Relaxed structures from a DFT study of a free-standing (-111) film of 6 cation layers cut from monoclinic (P21/c) HfO2; bare, doped with 1 Si for Hf per 44 Å² cell

They can include metastable forms, forms that only their symmetry keeps from distorting, and reference structures, such as a clean host or a free molecule. Many lattices were held, and may come from another functional. Learned potentials proposed many of the starting structures, and made any amorphous part.

A film (23 Hf, 48 O and 1 Si atoms), relaxed in r2SCAN+rVV10:
72
Lattice="6.6928 0 0 3.2212 6.5086 0 0 0 32.2" pbc="T T F"
O 8.469 4.366 7.02
O 5.513 3.517 7.457
O 0.287 0.175 7.574
O 3.37 2.349 7.927
Hf 3.532 4.459 7.908
Hf 5.357 1.573 8.178
O 7.213 6.496 8.195
Hf 2.067 0.865 8.468
Hf 7.117 4.442 8.45
O 7.306 2.306 8.961
O 5.124 5.391 9.168
O 2.348 4.548 9.512
O 5.11 1.87 10.138
O 2.349 1.143 10.518
O 6.859 4.23 10.748
Hf 7.062 2.066 11.062
O 0.183 0.024 11.193
Hf 5.348 5.603 11.292
Hf 8.802 4.97 11.491
O 4.049 4.067 11.627
Hf 3.84 2.05 11.765
O 7.305 6.385 12.055
O 1.88 2.945 12.271
O 5.764 2.177 12.632
O 5.138 6.038 13.304
O 9.039 5.235 13.677
O 3.61 1.826 13.894
Hf 7.066 6.146 14.192
O 6.87 4.121 14.337
Hf 2.113 3.236 14.46
Hf 5.578 2.56 14.637
O 7.51 1.676 14.743
Hf 3.848 6.16 14.883
O 4.087 3.974 15.206
O 5.343 0.558 15.41
O 5.78 6.286 15.776
O 1.917 3.61 16.449
O 5.824 2.826 16.825
O 3.614 5.936 17.027
Hf 3.848 3.75 17.345
O 3.662 1.728 17.534
Hf 5.593 0.83 17.61
Hf 2.367 0.152 17.768
O 7.511 5.78 17.863
Hf 7.32 3.759 18.034
O 0.878 1.564 18.352
O 5.35 4.664 18.551
O 2.545 3.946 18.905
O 5.443 1.13 19.632
O 2.591 0.408 19.967
O 7.085 3.491 20.161
Hf 0.67 1.306 20.476
Hf 5.605 4.88 20.761
O 3.704 5.81 20.805
O 4.274 3.331 20.911
Hf 2.343 4.266 20.923
Hf 4.095 1.332 21.179
O 7.534 5.686 21.457
O 2.139 2.27 21.65
O 6.058 1.482 22.146
O 5.562 4.739 22.796
O 2.374 4.396 23.08
O 3.8 1.045 23.225
O 1.333 0.574 23.594
Si 6.553 1.282 23.713
Hf 7.352 5.595 23.685
Hf 2.403 2.449 23.824
O 7.09 2.708 24.306
Hf 4.336 5.102 24.35
O 5.849 0.051 24.544
O 3.655 3.36 25.039
O 6.078 5.468 25.18

A film (23 Hf, 48 O and 1 Si atoms), relaxed in r2SCAN+rVV10:
72
Lattice="6.6928 0 0 3.2212 6.5086 0 0 0 32" pbc="T T F"
O 8.435 4.396 6.987
O 5.478 3.551 7.432
O 0.251 0.217 7.544
O 3.335 2.394 7.925
Hf 3.496 4.499 7.879
O 3.95 0.026 8.147
Hf 5.321 1.61 8.157
Hf 2.029 0.904 8.441
Hf 7.083 4.481 8.417
O 7.271 2.345 8.94
O 5.087 5.43 9.136
O 2.306 4.61 9.477
O 5.079 1.885 10.118
O 2.314 1.173 10.494
O 6.825 4.264 10.719
Hf 7.025 2.098 11.042
O 0.15 0.06 11.194
Hf 5.313 5.634 11.257
Hf 8.769 4.995 11.463
O 4.007 4.094 11.561
Hf 3.803 2.087 11.743
O 7.276 6.416 12.032
O 1.843 2.975 12.256
O 5.726 2.246 12.611
O 5.11 6.011 13.272
O 9.011 5.234 13.654
O 3.572 1.857 13.865
Hf 7.038 6.165 14.151
O 6.854 4.15 14.391
Hf 2.082 3.249 14.473
Hf 5.54 2.59 14.625
O 7.469 1.694 14.703
Hf 3.814 6.173 14.845
O 4.048 3.982 15.229
O 5.31 0.584 15.352
O 5.736 6.369 15.705
O 1.925 3.542 16.502
O 5.774 2.83 16.819
O 3.573 5.913 16.969
Hf 3.797 3.747 17.389
Hf 5.575 0.811 17.544
O 3.643 1.744 17.589
Hf 2.353 0.15 17.689
O 7.48 5.752 17.704
Hf 7.283 3.755 18.04
O 0.887 1.534 18.259
O 5.308 4.707 18.467
O 2.436 4.036 19.156
O 5.42 0.996 19.53
O 2.647 0.326 19.89
O 6.77 3.261 19.964
Hf 0.682 1.316 20.368
Hf 5.676 4.823 20.603
O 3.699 5.79 20.662
O 4.126 3.385 20.842
Si 2.662 4.507 20.873
Hf 4.116 1.333 21.012
O 7.781 5.309 21.196
O 2.134 2.102 21.59
O 6.045 1.577 21.954
O 5.534 5.141 22.565
O 2.712 4.382 22.701
O 3.935 0.9 23.071
Hf 2.476 2.392 23.545
Hf 7.411 5.284 23.563
Hf 5.9 1.677 23.905
O 1.183 0.876 24.037
O 7.327 3.266 23.988
Hf 4.302 5.293 24.13
O 4.27 3.088 24.442
O 8.993 6.204 24.564
O 6.038 5.424 25.013

A film (23 Hf, 48 O and 1 Si atoms), relaxed in r2SCAN+rVV10:
72
Lattice="6.6928 0 0 3.2212 6.5086 0 0 0 32.1" pbc="T T F"
O 8.41 4.416 7.024
O 5.452 3.571 7.466
O 0.226 0.233 7.579
Hf 3.471 4.518 7.916
O 3.309 2.411 7.956
O 3.926 0.044 8.181
Hf 5.295 1.629 8.188
Hf 2.005 0.921 8.475
Hf 7.057 4.5 8.454
O 7.246 2.363 8.971
O 5.063 5.448 9.174
O 8.974 4.626 9.515
O 5.052 1.907 10.149
O 2.29 1.192 10.527
O 6.8 4.284 10.754
Hf 7.002 2.118 11.07
O 0.127 0.079 11.223
Hf 5.289 5.653 11.297
Hf 8.743 5.02 11.5
O 3.985 4.116 11.608
Hf 3.778 2.104 11.774
O 7.249 6.436 12.072
O 1.819 2.997 12.281
O 5.7 2.253 12.635
O 5.086 6.045 13.315
O 8.987 5.264 13.691
O 3.553 1.878 13.902
Hf 7.009 6.189 14.202
O 6.813 4.171 14.391
Hf 2.049 3.278 14.487
Hf 5.523 2.597 14.643
O 7.444 1.712 14.7
Hf 3.8 6.205 14.889
O 4.03 4.006 15.25
O 5.293 0.595 15.409
O 5.719 6.399 15.771
O 1.844 3.589 16.49
O 5.802 2.804 16.828
O 3.568 5.988 17.033
Hf 3.781 3.753 17.355
Hf 5.566 0.835 17.604
O 3.661 1.754 17.639
Hf 2.341 0.153 17.793
O 7.465 5.784 17.755
Hf 7.209 3.81 18.073
O 5.278 4.672 18.441
O 0.851 1.621 18.476
O 2.44 3.951 18.957
O 5.554 0.782 19.666
O 2.696 0.419 19.918
O 6.82 3.812 20.301
Hf 0.762 1.06 20.504
O 4.057 5.515 20.772
O 4.33 3.134 20.875
Hf 2.364 4.176 20.934
Si 5.375 4.387 20.966
Hf 4.179 1.054 21.136
O 2.139 2.187 21.672
O 7.962 5.665 21.682
O 6.16 1.543 22.046
O 5.658 4.778 22.56
O 2.772 4.254 23.057
O 3.977 0.889 23.263
Hf 2.568 2.321 23.748
Hf 7.524 5.238 23.748
O 1.25 0.748 23.924
Hf 5.982 1.64 24.001
Hf 4.349 5.209 24.184
O 7.417 3.179 24.259
O 4.376 3.014 24.633
O 9.086 6.185 24.73
O 6.062 5.412 25.076

A film (23 Hf, 48 O and 1 Si atoms), relaxed in r2SCAN+rVV10:
72
Lattice="6.6928 0 0 3.2212 6.5086 0 0 0 31.9" pbc="T T F"
O 8.432 4.383 7.008
O 5.475 3.537 7.449
O 0.248 0.196 7.564
O 3.332 2.373 7.929
Hf 3.493 4.481 7.899
O 3.951 0.008 8.172
Hf 5.318 1.594 8.17
Hf 7.08 4.463 8.438
Hf 2.028 0.885 8.457
O 7.268 2.327 8.951
O 5.087 5.413 9.158
O 2.307 4.577 9.501
O 5.072 1.884 10.13
O 2.312 1.161 10.507
O 6.821 4.249 10.738
Hf 7.025 2.084 11.051
O 0.146 0.042 11.187
Hf 5.31 5.621 11.279
Hf 8.764 4.988 11.484
O 4.012 4.084 11.613
Hf 3.8 2.068 11.756
O 7.267 6.404 12.047
O 1.843 2.962 12.261
O 5.726 2.198 12.621
O 5.101 6.056 13.291
O 9.005 5.249 13.669
O 3.573 1.846 13.886
Hf 7.028 6.164 14.186
O 6.831 4.139 14.322
Hf 2.073 3.255 14.46
Hf 5.542 2.583 14.619
O 7.47 1.695 14.739
Hf 3.825 6.176 14.87
O 4.045 3.989 15.203
O 5.318 0.577 15.387
O 5.741 6.3 15.764
O 1.869 3.625 16.446
O 5.778 2.868 16.825
O 3.598 5.946 17.036
Hf 3.786 3.755 17.334
O 3.64 1.736 17.505
Hf 5.567 0.837 17.557
Hf 2.346 0.167 17.79
O 7.463 5.779 17.778
Hf 7.241 3.793 18.057
O 0.865 1.619 18.361
O 5.264 4.64 18.676
O 2.457 3.895 18.881
O 5.5 0.995 19.564
O 2.664 0.422 19.867
O 6.899 3.761 20.231
Hf 0.709 1.169 20.44
Si 5.334 4.531 20.607
O 3.906 5.641 20.61
O 4.31 3.241 20.762
Hf 2.332 4.238 20.861
Hf 4.134 1.176 21.075
O 7.947 5.772 21.523
O 2.152 2.214 21.592
O 6.119 1.604 21.97
O 5.604 4.958 22.28
O 2.71 4.313 22.931
O 3.939 0.971 23.175
Hf 7.474 5.319 23.575
Hf 2.526 2.399 23.674
O 1.213 0.848 23.881
Hf 5.937 1.719 23.919
Hf 4.331 5.296 23.952
O 7.363 3.269 24.11
O 4.342 3.112 24.502
O 9.043 6.244 24.565
O 6.013 5.461 24.892

A film (23 Hf, 48 O and 1 Si atoms), relaxed in r2SCAN+rVV10:
72
Lattice="6.6928 0 0 3.2212 6.5086 0 0 0 32.2" pbc="T T F"
O 8.336 4.479 7.012
O 5.373 3.654 7.465
O 6.837 0.35 7.576
Hf 3.388 4.633 7.916
O 3.812 0.154 8.055
O 3.227 2.549 8.074
Hf 5.199 1.731 8.208
Hf 6.979 4.617 8.433
Hf 1.925 1.016 8.469
O 7.164 2.464 9.004
O 4.992 5.546 9.156
O 8.864 4.876 9.483
O 4.959 1.917 10.182
O 2.243 1.216 10.521
O 6.728 4.403 10.751
Hf 6.902 2.184 11.069
Hf 5.235 5.722 11.291
O 0.108 0.173 11.37
O 3.903 4.173 11.442
Hf 8.692 5.077 11.509
Hf 3.634 2.215 11.802
O 1.723 3.064 12.145
O 3.988 0.045 12.193
O 5.558 2.371 12.671
O 5.196 5.719 13.364
O 9.056 5.289 13.639
O 3.248 2.248 14.032
Hf 7.107 5.97 14.212
O 7.168 3.915 14.471
O 0.785 1.562 14.645
Hf 5.513 2.549 14.642
Si 1.814 2.839 14.707
Hf 3.834 5.996 14.842
O 5.267 0.591 15.355
O 4.429 4.074 15.378
O 5.82 6.386 15.734
O 2.075 3.285 16.293
O 5.933 2.676 16.846
O 3.634 5.841 16.996
Hf 3.97 3.629 17.327
Hf 5.657 0.713 17.579
O 3.754 1.628 17.628
Hf 2.438 0.057 17.709
O 7.575 5.625 17.68
Hf 7.412 3.631 17.991
O 0.964 1.448 18.337
O 5.45 4.565 18.51
O 2.604 3.866 18.838
O 5.512 0.948 19.594
O 2.687 0.278 19.95
O 7.17 3.368 20.104
Hf 0.732 1.179 20.438
Hf 5.681 4.775 20.711
O 3.758 5.682 20.663
O 4.364 3.195 20.893
Hf 2.439 4.144 20.891
Hf 4.198 1.165 21.139
O 7.624 5.499 21.465
O 2.215 2.108 21.676
O 6.137 1.438 22.056
O 5.467 5.073 22.708
O 2.664 4.329 23.028
O 3.953 0.907 23.231
Hf 2.502 2.356 23.732
Hf 7.368 5.272 23.764
Hf 5.909 1.644 24.023
O 7.296 3.224 24.108
O 1.196 0.839 24.175
Hf 4.259 5.254 24.291
O 4.279 3.034 24.634
O 8.972 6.213 24.746
O 6.006 5.387 25.188

A film (23 Hf, 48 O and 1 Si atoms), relaxed in r2SCAN+rVV10:
72
Lattice="6.6928 0 0 3.2212 6.5086 0 0 0 32" pbc="T T F"
O 8.388 4.373 6.978
O 5.42 3.552 7.416
O 0.202 0.217 7.522
Hf 3.44 4.509 7.878
O 3.874 0.03 8.036
O 3.284 2.416 7.99
Hf 5.263 1.61 8.127
Hf 1.978 0.893 8.421
Hf 7.025 4.493 8.399
O 7.221 2.347 8.918
O 5.039 5.435 9.137
O 8.925 4.696 9.461
O 5.038 1.808 10.095
O 2.263 1.147 10.478
O 6.767 4.261 10.694
Hf 6.98 2.089 11.003
O 0.121 0.061 11.265
Hf 5.263 5.617 11.281
O 3.941 4.079 11.516
Hf 8.707 5.003 11.463
Hf 3.748 2.064 11.708
O 7.215 6.393 12.061
O 1.789 2.977 12.204
O 5.664 2.301 12.546
O 5.1 5.902 13.335
O 8.938 5.216 13.663
O 3.512 1.795 13.803
Hf 6.96 6.136 14.226
Hf 2.051 3.2 14.4
Hf 5.517 2.548 14.537
O 6.82 4.13 14.467
O 7.422 1.634 14.558
Hf 3.756 6.137 14.865
O 4.047 3.902 15.123
O 5.247 0.619 15.307
O 5.633 6.379 15.949
O 1.89 3.368 16.384
O 5.798 2.751 16.833
O 3.211 5.651 16.761
Hf 3.831 3.704 17.249
Hf 5.632 0.727 17.456
O 3.614 1.609 17.522
Si 2.605 0.206 17.678
O 7.377 5.812 17.703
Hf 7.292 3.813 17.84
O 1.081 1.085 18.074
O 5.297 4.9 18.279
O 2.5 3.946 18.761
O 5.55 1.024 19.438
O 2.734 0.358 19.739
O 7.059 3.366 19.874
Hf 0.772 1.203 20.218
Hf 5.654 4.85 20.518
O 3.755 5.749 20.59
O 4.35 3.256 20.666
Hf 2.422 4.201 20.764
Hf 4.219 1.235 20.966
O 7.602 5.531 21.278
O 2.207 2.164 21.499
O 6.146 1.497 21.877
O 5.471 5.082 22.539
O 2.655 4.363 22.883
O 3.949 0.942 23.046
Hf 2.499 2.384 23.569
Hf 7.357 5.305 23.603
Hf 5.912 1.681 23.839
O 1.197 0.866 23.993
O 7.3 3.258 23.961
Hf 4.255 5.288 24.117
O 4.277 3.063 24.462
O 8.967 6.254 24.57
O 6 5.427 25.022

A film (23 Hf, 48 O and 1 Si atoms), relaxed in r2SCAN+rVV10:
72
Lattice="6.6928 0 0 3.2212 6.5086 0 0 0 32.1" pbc="T T F"
O 8.385 4.364 7.02
O 5.423 3.542 7.476
O 0.19 0.259 7.59
Hf 3.44 4.526 7.911
O 3.87 0.054 8.113
O 3.291 2.452 8.134
Hf 5.271 1.62 8.245
Hf 7.017 4.506 8.445
Hf 1.966 0.932 8.513
O 7.212 2.36 9.038
O 5.029 5.455 9.158
O 8.912 4.774 9.474
O 5.065 1.793 10.235
O 2.242 1.154 10.574
O 6.754 4.246 10.72
Hf 6.944 2.099 11.159
Hf 5.275 5.604 11.293
O 0.122 0.076 11.384
O 3.942 4.063 11.484
Hf 8.726 4.997 11.454
Hf 3.742 2.068 11.813
O 7.259 6.359 12.042
O 1.776 3.049 12.232
O 5.612 2.316 12.872
O 5.1 5.812 13.297
O 3.194 1.581 13.697
O 9 5.191 13.748
Hf 7.037 6.137 14.156
Hf 2.142 3.171 14.386
O 6.816 4.047 14.435
O 7.361 1.741 14.631
Si 5.806 2.649 14.618
Hf 3.806 6.248 14.749
O 4.28 3.532 15
O 5.277 0.83 15.198
O 5.711 6.364 15.679
O 2.041 3.513 16.351
O 5.943 2.8 16.655
O 3.573 5.835 16.801
Hf 3.958 3.654 17.164
Hf 5.634 0.804 17.429
O 3.731 1.675 17.484
O 7.563 5.723 17.617
Hf 2.412 0.105 17.658
Hf 7.415 3.715 17.898
O 0.918 1.485 18.196
O 5.411 4.624 18.404
O 2.635 3.863 18.776
O 5.479 1.08 19.462
O 2.661 0.362 19.837
O 7.152 3.439 20.014
Hf 0.697 1.259 20.33
O 3.731 5.759 20.522
Hf 5.656 4.847 20.61
Hf 2.424 4.215 20.789
O 4.361 3.277 20.863
Hf 4.178 1.242 21.03
O 7.603 5.581 21.346
O 2.195 2.175 21.57
O 6.123 1.472 21.95
O 5.436 5.215 22.595
O 2.646 4.419 22.93
O 3.934 0.993 23.127
Hf 2.483 2.439 23.623
Hf 7.348 5.363 23.651
Hf 5.885 1.729 23.916
O 7.26 3.311 23.943
O 1.177 0.939 24.12
Hf 4.239 5.346 24.188
O 4.262 3.12 24.524
O 8.95 6.298 24.64
O 5.991 5.456 25.08
